Relaxed surfaces of CsSr3Nb8O16 (P21/m)

Miller indices refer to the conventional cell with roughly a = 5.1 Å, b = 5.9 Å, c = 26.1 Å, beta = 90.1°. A slab's termination, or an adsorbate's site, needn't be the most stable one. Unless it was free, the lattice is the bulk crystal's, which may come from another functional.

A (122) slab (10 Cs, 80 Nb, 160 O and 30 Sr atoms), relaxed in r2SCAN with the first 112 atoms held:
280
Lattice="11.796 0 0 -2.987 26.6666 0 0 0 28.2224" pbc="T T F"
Nb -0.042 1.41 11.8
Nb 2.894 1.442 11.814
Nb 8.792 1.442 11.814
Nb 5.856 1.479 11.814
O 10.352 6.464 11.843
O 1.533 6.492 11.862
O 4.479 6.456 11.885
O 7.434 6.528 11.867
Nb 1.381 15.333 11.943
Nb 4.33 15.3 11.927
Nb 7.272 15.336 11.93
Nb -1.552 15.358 11.929
O 0.014 20.419 11.991
O 2.939 20.364 11.964
O 5.913 20.38 11.983
O 8.863 20.355 12.008
Sr 7.195 24.91 12.11
Cs 2.688 11.552 12.165
Sr 0.142 4.599 12.312
O 1.521 8.938 12.344
O 4.468 8.962 12.325
O 7.427 8.97 12.345
O 10.387 8.955 12.36
Sr 4.524 18.464 12.428
O 0.016 22.928 12.478
O 2.965 22.942 12.511
O 5.912 22.888 12.472
O 8.837 22.951 12.467
O -0.09 26.548 13.244
O 2.857 26.494 13.204
O 5.805 26.509 13.238
O 8.781 26.486 13.248
Sr 4.284 4.306 13.287
O 1.382 13.801 13.37
O 4.341 13.808 13.39
O 7.288 13.832 13.372
O 10.218 13.815 13.355
Sr 8.667 18.171 13.404
Cs 6.12 11.218 13.551
Sr -1.373 24.526 13.605
O -0.055 2.415 13.707
O 2.895 2.39 13.732
O 8.794 2.351 13.724
O 5.869 2.406 13.751
Nb 1.536 7.434 13.786
Nb 7.427 7.437 13.773
Nb 10.36 7.412 13.786
Nb 4.478 7.47 13.788
O 1.375 16.242 13.849
O 4.33 16.314 13.83
O -1.544 16.306 13.872
O 7.276 16.278 13.854
Nb 0.016 21.328 13.901
Nb 2.952 21.291 13.902
Nb 5.914 21.328 13.901
Nb 8.85 21.36 13.915
Nb 7.331 0.923 14.307
Nb 1.433 0.992 14.321
Nb 4.369 0.955 14.321
Nb 10.267 0.955 14.321
O 0.055 5.969 14.392
O 3.01 6.041 14.374
O 5.929 5.977 14.35
O 8.905 6.005 14.369
Nb -0.093 14.813 14.434
Nb 2.848 14.849 14.437
Nb 8.754 14.846 14.45
Nb 5.821 14.871 14.436
O -1.484 19.877 14.471
O 1.49 19.893 14.49
O 4.44 19.868 14.515
O 7.387 19.932 14.499
Sr 2.771 24.423 14.617
Cs 10.061 11.065 14.672
Sr 7.514 4.112 14.819
O 0.044 8.475 14.832
O 3.003 8.482 14.852
O 5.963 8.468 14.867
O 8.893 8.451 14.851
Sr 0.101 17.977 14.935
O 1.488 22.401 14.979
O 7.389 22.441 14.985
O -1.459 22.455 15.018
O 4.413 22.464 14.974
O -1.567 26.007 15.711
O 1.382 26.022 15.745
Sr -0.139 3.819 15.794
O 4.357 25.999 15.755
O 7.282 26.061 15.751
O -0.083 13.321 15.897
O 2.864 13.345 15.879
O 5.794 13.328 15.862
O 8.754 13.313 15.877
Sr 4.243 17.684 15.911
Cs 1.696 10.731 16.058
Sr 5.999 24.039 16.112
O 4.371 1.864 16.231
O 7.318 1.928 16.214
O 10.268 1.903 16.239
O 1.446 1.919 16.258
Nb 3.004 6.95 16.28
Nb 5.937 6.925 16.293
Nb 8.909 6.947 16.293
Nb 0.055 6.983 16.295
O -0.094 15.827 16.337
O 2.852 15.791 16.361
O 5.829 15.819 16.379
O 8.747 15.755 16.356
Nb -1.471 20.804 16.409
Nb 1.491 20.841 16.408
Nb 7.389 20.841 16.408
Nb 4.427 20.873 16.422
Cs 2.769 12.393 7.885
Sr 1.274 5.067 8.259
O 8.85 0.732 8.426
O -0.06 0.782 8.415
O 2.863 0.867 8.353
O 7.252 14.869 8.424
Sr 5.652 18.978 8.396
Sr 7.296 25.59 8.414
O 5.82 0.725 8.481
O -1.588 14.672 8.518
O 1.412 14.657 8.549
O 4.326 14.765 8.462
O 5.843 3.203 8.84
O 8.783 3.195 8.791
O -0.037 3.299 8.821
O 2.88 3.391 8.838
Nb 1.547 8.425 8.864
Nb 4.471 8.397 8.859
Nb 7.418 8.358 8.87
Nb 10.372 8.364 8.859
O -1.579 17.104 8.945
O 1.377 17.057 8.915
O 4.344 17.206 8.957
O 7.258 17.317 8.997
Nb -0.005 22.202 8.982
Nb 2.974 22.227 8.982
Nb 5.917 22.305 8.983
Nb 8.85 22.291 8.971
O 2.974 6.933 9.187
Cs 7.069 12.241 9.183
Nb 7.309 1.825 9.252
Nb 1.415 1.917 9.308
Nb 4.395 1.862 9.261
Nb 10.266 1.936 9.291
O 0.081 6.989 9.256
O 5.946 6.983 9.295
O 8.906 7.001 9.343
Nb -0.134 15.697 9.307
Nb 2.89 15.77 9.343
O 7.355 20.81 9.336
Nb 5.804 15.813 9.409
Nb 8.746 15.753 9.361
O -1.466 20.857 9.471
O 1.498 20.871 9.519
O 4.447 20.85 9.468
Sr -0.201 25.501 9.463
O 8.896 9.497 9.72
Sr 4.593 4.989 9.761
O 0.058 9.477 9.759
O 3.013 9.479 9.815
O 5.94 9.468 9.774
Sr 8.974 18.874 9.889
O -1.465 23.396 9.909
O 4.448 23.41 9.913
O 1.462 23.461 9.86
O 7.385 23.476 10.008
Sr 8.689 4.782 10.522
Sr 1.287 18.642 10.633
O 1.444 0.339 10.75
O 10.269 0.32 10.726
O 4.363 0.313 10.765
O 7.331 0.372 10.784
O 2.834 14.314 10.844
O 5.819 14.288 10.847
Cs -1.323 11.813 10.918
O -0.069 14.325 10.865
O 8.75 14.31 10.858
Sr 3.041 25.069 10.997
O 1.416 2.818 11.22
O 7.337 2.837 11.188
O 4.369 2.879 11.201
O 10.279 2.873 11.227
Nb 0.051 7.912 11.285
Nb 2.992 7.889 11.301
Nb 5.958 7.916 11.298
Nb 8.903 7.956 11.308
O -0.066 16.72 11.293
O 5.79 16.713 11.34
O 2.855 16.761 11.326
O 8.763 16.779 11.318
Nb -1.462 21.807 11.415
Nb 1.476 21.847 11.424
Nb 4.443 21.802 11.414
Nb 7.377 21.776 11.394
Nb 2.909 0.436 16.798
Nb 5.847 0.476 16.808
Nb 8.804 0.507 16.829
Nb 11.738 0.481 16.809
O 1.53 5.522 16.897
O 7.418 5.504 16.904
O 4.451 5.563 16.929
O 10.391 5.57 16.882
Nb 7.278 14.327 16.914
Nb -1.573 14.367 16.924
Nb 1.393 14.394 16.921
Nb 4.334 14.371 16.937
O 0.016 19.404 17.022
O 5.902 19.41 16.996
O 8.844 19.446 17.034
O 2.969 19.465 17.002
Sr -1.643 23.881 17.226
Cs 5.708 10.47 17.305
O 1.551 7.969 17.379
O 4.454 7.958 17.357
O 7.431 7.973 17.364
O 10.362 7.995 17.375
O 8.85 21.911 17.438
O 2.941 21.944 17.473
O 0.022 21.97 17.458
O 5.912 21.963 17.496
Sr 3.098 3.641 17.589
Sr 7.492 17.501 17.701
O 5.809 25.473 18.215
Sr 7.207 3.409 18.333
O 8.746 25.539 18.309
O 2.863 25.553 18.314
O 1.372 12.804 18.408
O 10.241 12.815 18.449
O -0.065 25.488 18.363
O 4.327 12.805 18.463
O 7.285 12.786 18.502
Sr -0.208 17.294 18.462
O 2.887 1.412 18.704
O -0.062 1.433 18.755
O 5.851 1.426 18.752
Nb 10.377 6.47 18.813
Sr 1.599 23.448 18.759
O 8.826 1.473 18.887
Nb 1.495 6.513 18.88
Nb 7.435 6.53 18.861
Nb 4.519 6.586 18.916
O -1.561 15.3 18.927
O 7.275 15.282 18.879
Nb 5.915 20.347 18.931
Nb 2.97 20.366 18.914
Cs 9.112 10.042 19.039
O 4.304 15.294 18.967
O 1.411 15.35 19.036
Nb -0.01 20.421 18.961
Nb 8.872 20.458 18.97
Nb 1.411 0.056 19.24
Nb 4.39 0.081 19.24
O 8.923 4.966 19.226
Nb 7.277 26.644 19.24
O 0.041 5.077 19.266
O 3.008 5.226 19.308
O 5.964 5.179 19.277
Nb 4.344 26.658 19.251
Nb -0.086 13.886 19.364
Nb 2.838 13.858 19.359
Nb 5.809 13.919 19.364
Nb 8.763 13.925 19.352
O 1.505 18.892 19.384
O 4.422 18.984 19.401
O -1.458 19.08 19.383
O 7.398 19.088 19.431
O 2.973 7.626 19.674
O 5.973 7.611 19.705
O -1.435 21.558 19.741
Sr 10.529 3.305 19.826
O 8.929 7.414 19.798
O 0.059 7.518 19.761
O 4.445 21.501 19.808
O 7.331 21.55 19.796
Sr 5.897 23.359 19.808
O 1.522 21.416 19.87
Sr 3.111 17.216 19.964
Cs 1.616 9.89 20.337
